Relaxed surfaces of V6TiGe (Pm-3)

Miller indices refer to the conventional cell with roughly a = 4.8 Å. A slab's termination, or an adsorbate's site, needn't be the most stable one. Unless it was free, the lattice is the bulk crystal's, which may come from another functional.

A (100) slab (6 Ge, 6 Ti and 36 V atoms), relaxed in r2SCAN with the first 18 atoms held:
48
Lattice="6.771 0 0 0 6.771 0 0 0 29.0634" pbc="T T F"
V 1.693 1.693 12.138
V 5.078 5.078 12.138
Ti 0 0 13.321
V 4.241 0.856 13.321
V 5.915 2.53 13.321
Ti 3.385 3.385 13.321
V 0.856 4.241 13.321
V 2.53 5.915 13.321
V 1.693 1.693 14.505
V 5.078 5.078 14.505
Ge 3.385 0 15.715
V 5.934 0.837 15.715
V 4.222 2.549 15.715
Ge 0 3.385 15.715
V 2.549 4.222 15.715
V 0.837 5.934 15.715
V 1.693 1.693 16.926
V 5.078 5.078 16.926
V 1.693 1.693 7.472
Ti 3.509 3.509 8.3
Ti 6.648 6.648 8.3
V 4.093 0.964 8.702
V 6.063 2.421 8.702
V 0.964 4.093 8.702
V 2.421 6.063 8.702
V 1.693 1.693 9.661
V 5.078 5.078 9.696
V 5.927 0.816 10.854
V 4.23 2.57 10.854
V 2.57 4.23 10.854
V 0.816 5.927 10.854
Ge 6.769 3.388 11.007
Ge 3.388 6.769 11.007
Ti 0.031 0.031 18.06
V 4.247 0.847 18.14
V 5.909 2.538 18.14
Ti 3.355 3.355 18.06
V 0.847 4.247 18.14
V 2.538 5.909 18.14
V 5.078 5.078 19.344
V 1.693 1.693 19.495
V 5.919 0.805 20.382
V 4.237 2.581 20.382
V 2.581 4.237 20.382
V 0.805 5.919 20.382
Ge 3.369 0.017 20.573
Ge 0.017 3.369 20.573
V 5.078 5.078 21.543

A (100) slab (3 Ge, 3 Ti and 18 V atoms), relaxed in r2SCAN with the first 8 atoms held:
24
Lattice="4.7878 0 0 0 4.7878 0 0 0 27.853" pbc="T T F"
V 0 2.394 12.138
Ti 0 0 13.321
V 2.394 1.183 13.321
V 2.394 3.604 13.321
V 0 2.394 14.505
V 1.183 0 15.715
V 3.604 0 15.715
Ge 2.394 2.394 15.715
V 0 2.394 7.456
Ti 0 0 8.296
V 2.394 1.263 8.642
V 2.394 3.525 8.642
V 0 2.394 9.652
V 1.177 0 10.885
V 3.611 0 10.885
Ge 2.394 2.394 10.989
V 0 2.394 16.944
Ti 0 0 18.137
V 2.394 1.191 18.063
V 2.394 3.596 18.063
V 0 2.394 19.416
V 1.406 0 20.323
V 3.382 0 20.323
Ge 2.394 2.394 20.487

A (210) slab (10 Ge, 10 Ti and 60 V atoms), relaxed in r2SCAN:
80
Lattice="4.7878 0 0 0 21.4117 0 0 0 25.4058" pbc="T T F"
Ti 0 0.047 7.296
V 0 4.329 8.068
V 0 14.858 8.174
Ge 2.394 3.229 8.362
V 2.394 5.871 8.443
Ge 2.394 13.791 8.441
V 2.394 0.553 8.462
V 2.394 16.424 8.483
V 1.135 19.416 8.541
V 3.653 19.416 8.541
V 1.354 8.662 8.579
V 3.433 8.662 8.579
V 2.394 11.051 8.555
V 0 2.263 8.965
V 0 12.861 9.086
Ti 0 17.079 9.345
Ti 0 6.488 9.371
V 0 0.087 9.926
V 0 10.697 9.991
V 2.394 1.635 10.515
V 1.193 4.332 10.515
V 3.595 4.332 10.515
V 2.394 6.971 10.514
V 2.394 17.612 10.452
V 2.394 12.264 10.606
V 1.191 14.948 10.58
V 3.597 14.948 10.58
Ge 2.394 20.38 10.597
Ge 2.394 9.645 10.729
V 0 19.26 11.023
V 0 8.556 11.153
Ti 0 2.192 11.617
Ti 0 12.841 11.725
V 0 17.097 12.11
V 0 6.421 12.151
V 2.394 2.717 12.633
V 2.394 18.709 12.649
V 1.171 0.021 12.653
V 3.617 0.021 12.653
Ge 2.394 5.353 12.703
Ge 2.394 16.059 12.703
V 2.394 7.989 12.773
V 1.171 10.685 12.753
V 3.617 10.685 12.753
V 2.394 13.409 12.757
V 0 4.285 13.254
V 0 15.02 13.296
Ti 0 19.277 13.681
Ti 0 8.514 13.789
V 0 2.149 14.253
V 0 12.857 14.383
Ge 2.394 1.06 14.677
Ge 2.394 11.737 14.809
V 1.191 17.17 14.826
V 3.597 17.17 14.826
V 2.394 19.853 14.799
V 2.394 3.734 14.892
V 1.193 6.374 14.891
V 3.595 6.374 14.891
V 2.394 9.071 14.891
V 2.394 14.505 14.954
V 0 0.008 15.414
V 0 10.619 15.48
Ti 0 4.218 16.035
Ti 0 15.039 16.06
V 0 19.257 16.32
V 0 8.443 16.441
V 1.354 2.044 16.827
V 3.433 2.044 16.827
V 2.394 10.153 16.944
V 1.135 12.702 16.865
V 3.653 12.702 16.865
V 2.394 15.694 16.922
V 2.394 21.067 16.851
V 2.394 4.835 16.963
Ge 2.394 7.477 17.044
Ge 2.394 18.327 16.965
V 0 17.26 17.232
V 0 6.377 17.338
Ti 0 10.659 18.11

A (201) slab (10 Ge, 10 Ti and 60 V atoms), relaxed in r2SCAN:
80
Lattice="4.7878 0 0 0 21.4117 0 0 0 25.4058" pbc="T T F"
Ge 2.394 1.145 7.541
V 2.394 7.465 8.008
V 2.394 18.128 8.029
Ti 0 8.567 8.246
Ti 0 19.37 8.281
V 0 0.816 8.416
V 0 11.501 8.408
V 0 6.026 8.514
V 0 16.741 8.533
V 1.151 3.219 8.581
V 3.637 3.219 8.581
V 1.092 13.984 8.573
V 3.696 13.984 8.573
V 2.394 9.515 9.001
V 2.394 20.332 8.957
Ge 2.394 5.366 9.545
Ge 2.394 16.085 9.556
V 2.394 11.819 9.791
V 2.394 1.097 10.112
V 0 10.161 10.342
V 1.177 7.517 10.517
V 3.611 7.517 10.517
V 0 15.565 10.545
V 1.176 18.242 10.501
V 3.612 18.242 10.501
V 0 20.888 10.47
V 0 4.868 10.554
Ti 0 12.829 10.615
Ti 0 2.16 10.685
V 2.394 3.242 11.145
V 2.394 13.947 11.076
Ge 2.394 9.662 11.594
Ge 2.394 20.328 11.644
V 2.394 5.378 12.203
V 2.394 16.091 12.19
V 0 9.059 12.621
V 1.188 1.058 12.733
V 3.6 1.058 12.733
Ti 0 6.424 12.703
V 1.188 11.789 12.673
V 3.6 11.789 12.673
V 0 14.476 12.734
Ti 0 17.129 12.703
V 0 19.782 12.671
V 0 3.788 12.785
V 2.394 7.469 13.203
V 2.394 18.167 13.216
Ge 2.394 3.185 13.812
Ge 2.394 13.931 13.762
V 2.394 9.605 14.261
V 2.394 20.311 14.33
Ti 0 10.687 14.72
Ti 0 0.018 14.791
V 1.177 5.33 14.888
V 3.611 5.33 14.888
V 0 7.979 14.852
V 0 13.371 14.936
V 1.176 16.017 14.905
V 3.612 16.017 14.905
V 0 18.694 14.861
V 0 2.686 15.064
V 2.394 11.75 15.294
V 2.394 1.028 15.615
Ge 2.394 18.174 15.849
Ge 2.394 7.481 15.86
V 2.394 3.332 16.405
V 2.394 13.926 16.449
V 1.151 9.628 16.824
V 3.637 9.628 16.824
V 1.092 20.275 16.833
V 3.696 20.275 16.833
V 0 6.821 16.892
V 0 17.518 16.873
V 0 1.346 16.998
V 0 12.031 16.99
Ti 0 14.889 17.125
Ti 0 4.28 17.16
V 2.394 5.382 17.397
V 2.394 16.131 17.377
Ge 2.394 11.702 17.865

A (211) slab (6 Ge, 6 Ti and 36 V atoms), relaxed in r2SCAN:
48
Lattice="6.771 0 0 0 8.2927 0 0 0 25.4614" pbc="T T F"
V 1.077 2.199 7.621
V 5.982 6.117 7.584
Ti 3.381 5.395 7.681
Ge 3.474 1.266 7.858
V 5.18 3.288 7.913
V 1.645 7.485 7.978
V 6.061 0.661 8.392
V 0.711 4.889 8.462
V 2.583 3.451 9.241
V 4.268 7.535 9.279
V 1.668 0.679 9.724
V 5.038 4.821 9.717
Ti 0.006 2.784 9.858
Ge 6.765 6.903 9.931
V 2.559 6.207 10.154
V 4.259 2.063 10.29
V 5.918 0.684 11.256
V 0.847 4.828 11.317
V 1.73 2.068 11.75
Ge 3.378 4.141 11.737
Ti 3.388 8.275 11.718
V 5.054 6.208 11.793
V 5.917 3.467 12.266
V 0.867 7.605 12.286
V 4.239 2.061 13.195
V 2.519 6.216 13.175
Ge 0.008 1.388 13.724
V 1.655 3.46 13.712
Ti 6.769 5.546 13.744
V 5.103 7.613 13.668
V 2.539 0.7 14.144
V 4.239 4.844 14.206
V 5.897 3.466 15.172
V 0.826 7.614 15.308
Ge 3.391 6.918 15.53
Ti 3.379 2.744 15.603
V 5.118 0.707 15.745
V 1.717 4.849 15.737
V 0.803 2.077 16.22
V 5.889 6.286 16.182
V 2.675 0.64 17
V 4.095 4.868 17.07
V 4.976 2.24 17.548
V 1.741 6.336 17.484
Ge 6.682 4.262 17.603
Ti 0.005 0.133 17.78
V 2.308 3.329 17.841
V 4.175 7.704 17.878

A (110) slab (8 Ge, 8 Ti and 48 V atoms), relaxed in r2SCAN with the first 28 atoms held:
64
Lattice="4.7878 0 0 0 13.5419 0 0 0 28.261" pbc="T T F"
Ti 0 0 11.591
Ge 2.394 3.385 11.591
Ti 0 6.771 11.591
Ge 2.394 10.156 11.591
V 2.394 0.837 12.428
V 0 2.53 12.447
V 2.394 7.608 12.428
V 0 9.301 12.447
V 1.183 5.078 13.284
V 3.604 5.078 13.284
V 1.183 11.849 13.284
V 3.604 11.849 13.284
V 0 0.856 14.121
V 2.394 2.549 14.14
V 0 7.627 14.121
V 2.394 9.32 14.14
Ge 2.394 0 14.977
Ti 0 3.385 14.977
Ge 2.394 6.771 14.977
Ti 0 10.156 14.977
V 2.394 4.222 15.814
V 0 5.915 15.833
V 2.394 10.993 15.814
V 0 12.686 15.833
V 1.183 1.693 16.67
V 3.604 1.693 16.67
V 1.183 8.464 16.67
V 3.604 8.464 16.67
V 0 1.052 7.601
V 2.394 2.461 7.553
Ti 0 3.552 8.108
Ti 0 10.007 8.233
Ge 2.394 13.5 8.215
Ge 2.394 6.786 8.37
V 0 6.194 9.02
V 0 12.732 9.043
V 2.394 4.212 9.059
V 2.394 11.01 9.081
V 1.174 1.72 9.865
V 3.614 1.72 9.865
V 1.177 8.499 9.965
V 3.61 8.499 9.965
V 0 4.276 10.649
V 0 11.021 10.652
V 2.394 12.677 10.729
V 2.394 5.877 10.768
V 0 4.217 17.536
V 0 11.02 17.515
V 2.394 5.894 17.557
V 2.394 12.74 17.572
Ge 2.394 3.367 18.333
Ti 0 6.871 18.299
Ge 2.394 10.099 18.263
Ti 0 0.046 18.459
V 0 2.533 19.126
V 2.394 0.882 19.224
V 2.394 7.653 19.388
V 0 9.327 19.377
V 1.093 5.151 19.883
V 3.694 5.151 19.883
V 1.342 11.785 19.928
V 3.446 11.785 19.928
V 0 7.551 20.739
V 2.394 9.512 20.724

A (111) slab (4 Ge, 4 Ti and 24 V atoms), relaxed in r2SCAN with the first 12 atoms held:
32
Lattice="6.771 0 0 3.3855 5.8638 0 0 0 25.0581" pbc="T T F"
V 4.222 0.483 10.813
V 1.693 1.966 10.813
V 4.241 3.415 10.813
Ge 0 0 11.496
V 5.915 2.449 12.18
V 8.464 3.898 12.18
V 5.934 5.381 12.18
Ti 3.385 1.955 12.878
V 5.078 0.011 13.577
V 0.856 1.46 13.577
V 4.222 4.392 13.577
Ge 6.771 3.909 14.261
Ti 0 0 7.465
V 7.783 2.684 8.152
V 5.204 3.646 8.152
V 7.326 5.398 8.152
Ge 3.385 1.955 8.804
V 5.971 1.475 9.375
V 9.279 4.434 9.375
V 5.063 5.819 9.375
Ti 6.771 3.909 10.165
V 2.559 0.479 14.991
V 5.076 1.977 14.991
V 2.521 3.408 14.991
Ti 0 0 15.523
V 7.549 2.41 16.373
V 5.083 3.985 16.373
V 7.68 5.333 16.373
Ge 3.385 1.955 17.033
V 1.548 0.162 17.549
V 5.856 1.26 17.549
V 2.752 4.442 17.549

A (321) slab (9 Ge, 9 Ti and 54 V atoms), relaxed in r2SCAN:
72
Lattice="8.2927 0 0 2.7642 10.3428 0 0 0 25.5693" pbc="T T F"
V 3.272 1.316 7.573
Ti 5.384 3.208 7.593
V 7.616 8.742 7.581
Ge 1.31 2.958 7.685
V 2.444 5.274 7.845
V 0.675 0.457 7.865
V 6.599 7.24 7.897
V 7.599 4.579 8.126
V 3.284 7.788 8.59
V 4.904 5.563 8.776
Ti 5.402 9.477 8.834
V 7.637 1.771 8.968
V 9.066 6.869 8.964
Ge 9.66 9.546 8.956
V 4.706 0.943 9.149
V 3.464 3.514 9.237
V 2.033 1.599 9.93
V 8.993 4.277 9.892
V 6.234 3.362 10.062
Ti 2.814 5.901 10.311
Ge 6.959 5.937 10.314
V 7.609 8.493 10.269
V 4.831 7.584 10.535
V 3.444 10.135 10.525
V 6.159 0.524 11.133
V 10.351 8.286 11.169
V 6.218 9.983 11.441
Ge 4.143 2.242 11.467
Ti 8.246 2.2 11.498
V 4.867 4.819 11.531
V 2.063 3.848 11.829
V 9.002 6.469 11.854
V 7.617 4.596 12.499
V 6.25 7.229 12.516
V 2.035 1.103 12.744
V 3.494 6.285 12.826
Ge 4.146 8.865 12.785
Ti 8.293 8.865 12.785
V 7.572 0.159 13.053
V 6.204 2.792 13.071
V 4.819 0.919 13.715
V 3.465 3.539 13.74
V 8.954 2.569 14.038
Ge 1.386 5.146 14.102
Ti 5.575 5.188 14.071
V 2.075 7.747 14.129
V 7.662 6.863 14.437
V 6.234 9.444 14.4
V 4.849 7.595 15.044
V 3.461 10.146 15.034
Ti 2.715 1.487 15.259
Ge 6.862 1.451 15.255
V 8.977 9.238 15.3
V 7.588 4.026 15.507
V 3.495 5.789 15.639
V 4.828 3.111 15.677
V 2.064 3.874 16.333
V 9.115 6.445 16.42
V 4.755 0.518 16.606
V 6.184 5.617 16.601
Ge 6.925 8.185 16.613
Ti 2.89 8.254 16.735
V 0.624 1.825 16.794
V 5.008 9.943 16.98
V 6.222 2.809 17.443
V 7.222 0.148 17.672
V 3.085 2.114 17.724
V 4.854 6.931 17.704
Ge 4.219 4.43 17.884
Ti 8.437 4.18 17.976
V 2.256 6.072 17.997
V 8.969 8.989 17.989

A (312) slab (9 Ge, 9 Ti and 54 V atoms), relaxed in r2SCAN with the first 30 atoms held:
72
Lattice="8.2927 0 0 -2.7642 10.3428 0 0 0 25.9" pbc="T T F"
V 2.065 6.093 10.865
V 3.463 8.67 10.872
V 0.699 1.855 11.189
Ti 0 4.433 11.196
Ge 4.146 4.433 11.196
V -0.699 7.01 11.203
V 4.83 0.195 11.519
V 6.227 2.772 11.527
V -0.699 9.787 12.145
V 3.463 2.021 12.152
V 7.594 0.361 12.483
V 6.227 5.549 12.468
Ge 1.382 8.127 12.476
Ti 5.528 8.127 12.476
V 2.065 3.889 12.799
V 3.463 6.466 12.806
V -0.699 3.138 13.424
V 0.699 5.715 13.432
V 3.463 9.243 13.748
Ge 1.382 1.478 13.755
Ti 5.528 1.478 13.755
V 4.83 4.055 13.762
V -0.699 7.583 14.079
V 0.699 10.16 14.086
V 4.83 6.832 14.704
V -2.065 9.409 14.711
V 3.463 2.594 15.028
Ge -1.382 5.171 15.035
Ti 2.764 5.171 15.035
V 2.065 7.749 15.042
Ti 5.859 3.637 7.42
Ge 1.414 3.616 7.514
V 6.086 1.06 7.553
V 3.392 1.959 7.699
V 4.852 6.347 7.696
V -0.789 9.817 7.859
V 0.741 1.12 8.282
V 4.733 9.024 8.416
Ti 2.569 7.37 8.471
V 3.517 4.804 8.625
Ge -1.372 7.404 8.711
V 2.102 10.175 8.69
V 0.475 5.55 8.902
V -0.585 3.006 9.046
V 4.843 2.443 9.508
V 6.213 4.987 9.573
V 0.722 8.495 9.904
Ge 6.923 0.723 10.007
Ti 2.771 0.776 9.951
V 2.114 3.378 9.972
V 4.735 6.852 10.195
V -2.084 9.414 10.24
V 7.606 0.937 15.46
V 0.676 3.505 15.511
V 4.853 0.169 16.088
V 6.269 2.799 16.065
Ti -0.04 8.835 16.191
V 2.068 1.098 16.302
Ge 4.155 8.838 16.264
V 0.672 6.24 16.46
V 4.789 4.718 16.626
V 6.297 7.134 16.716
V 2.173 3.973 17.242
V 3.597 6.402 17.191
V -0.675 4.676 17.44
V -2.071 9.708 17.533
Ge 4.171 2.272 17.581
V 6.294 0.675 17.728
V 2.004 8.412 17.696
Ti 0.234 2.019 17.766
V 0.419 10.276 18.24
V -0.393 7.746 18.423

A (221) slab (14 Ge, 14 Ti and 84 V atoms), relaxed in r2SCAN:
112
Lattice="6.771 0 0 0 20.3129 0 0 0 25.8715" pbc="T T F"
Ge 6.757 1.102 7.497
V 0.621 18.929 7.544
V 4.02 8.831 7.599
V 5.266 17.375 7.947
V 1.83 7.306 7.985
Ti 3.46 3.37 8.133
Ti 0.119 13.493 8.111
V 1.009 16.381 8.245
V 2.5 0.927 8.292
V 4.362 6.296 8.271
V 6.011 11.094 8.336
V 1.617 9.482 8.648
V 5.059 19.631 8.593
V 0.669 3.138 8.884
V 5.864 8.288 8.938
V 4.142 13.204 8.877
V 2.486 18.432 8.947
Ge 0.012 5.68 8.99
Ge 3.43 15.78 8.959
V 5.082 1.614 9.383
V 1.675 11.715 9.471
V 4.264 10.476 9.607
V 5.994 15.493 9.647
V 2.594 5.385 9.667
V 0.92 0.266 9.764
Ti 3.384 7.973 9.923
Ti 0.011 18.074 9.892
V 5.047 3.972 10.102
V 1.679 14.084 10.057
V 2.516 2.539 10.41
V 5.916 12.688 10.412
V 4.243 17.775 10.514
Ge 3.405 -0.001 10.62
V 0.841 7.639 10.565
Ge 6.738 10.149 10.655
V 5.074 6.248 10.947
V 1.717 16.373 10.9
Ti 6.761 2.283 11.304
V 0.848 4.811 11.328
Ti 3.391 12.417 11.278
V 4.26 14.942 11.317
V 2.507 9.917 11.393
V 5.924 20.068 11.365
V 5.094 8.475 11.809
V 1.732 18.623 11.775
Ge 3.377 4.507 12.108
Ge 0.025 14.656 12.087
V 4.248 1.985 12.152
V 2.51 7.031 12.184
V 0.862 12.144 12.161
V 5.906 17.167 12.155
V 1.688 0.597 12.568
V 5.05 10.76 12.581
V 5.92 4.25 12.879
V 2.559 14.396 12.853
Ti 3.389 16.926 12.917
Ti 6.768 6.772 12.954
V 0.826 9.302 13.018
V 4.237 19.449 12.993
V 1.698 2.788 13.304
V 5.107 12.938 13.29
V 5.909 1.401 13.72
V 4.25 6.532 13.716
V 2.524 11.555 13.711
V 0.875 16.668 13.688
Ge 3.361 9.043 13.785
Ge 0.008 19.191 13.763
V 1.654 5.075 14.096
V 5.063 15.223 14.062
V 4.232 3.631 14.506
V 0.879 13.781 14.478
V 2.537 18.888 14.544
Ti 3.395 1.102 14.568
V 5.897 8.756 14.554
Ti 6.765 11.282 14.593
V 5.082 17.451 14.925
V 1.668 7.325 14.972
Ge 3.419 13.55 15.217
Ge 6.751 3.387 15.252
V 2.544 16.059 15.307
V 5.914 5.923 15.357
V 0.87 0.847 15.462
V 4.241 11.011 15.46
V 1.706 9.614 15.815
V 5.109 19.727 15.77
Ti 0.001 15.725 15.949
Ti 3.375 5.624 15.979
V 2.465 3.119 16.107
V 4.163 8.205 16.224
V 0.792 18.313 16.204
V 5.893 13.222 16.264
V 1.71 11.984 16.401
V 5.075 1.772 16.488
V 0.899 5.267 16.925
Ge 6.726 7.918 16.913
V 4.293 15.411 16.933
Ge 3.373 18.019 16.881
V 2.716 0.247 16.987
V 6.015 10.494 16.995
V 1.769 14.217 17.224
V 5.097 4.068 17.279
V 4.146 12.604 17.536
V 0.885 2.458 17.58
V 2.377 7.317 17.626
V 5.795 17.403 17.6
Ti 6.697 0.015 17.739
Ti 3.267 10.205 17.761
V 4.89 6.323 17.924
V 1.556 16.393 17.887
V 2.764 4.769 18.327
V 6.137 14.868 18.272
Ge 3.399 2.283 18.375
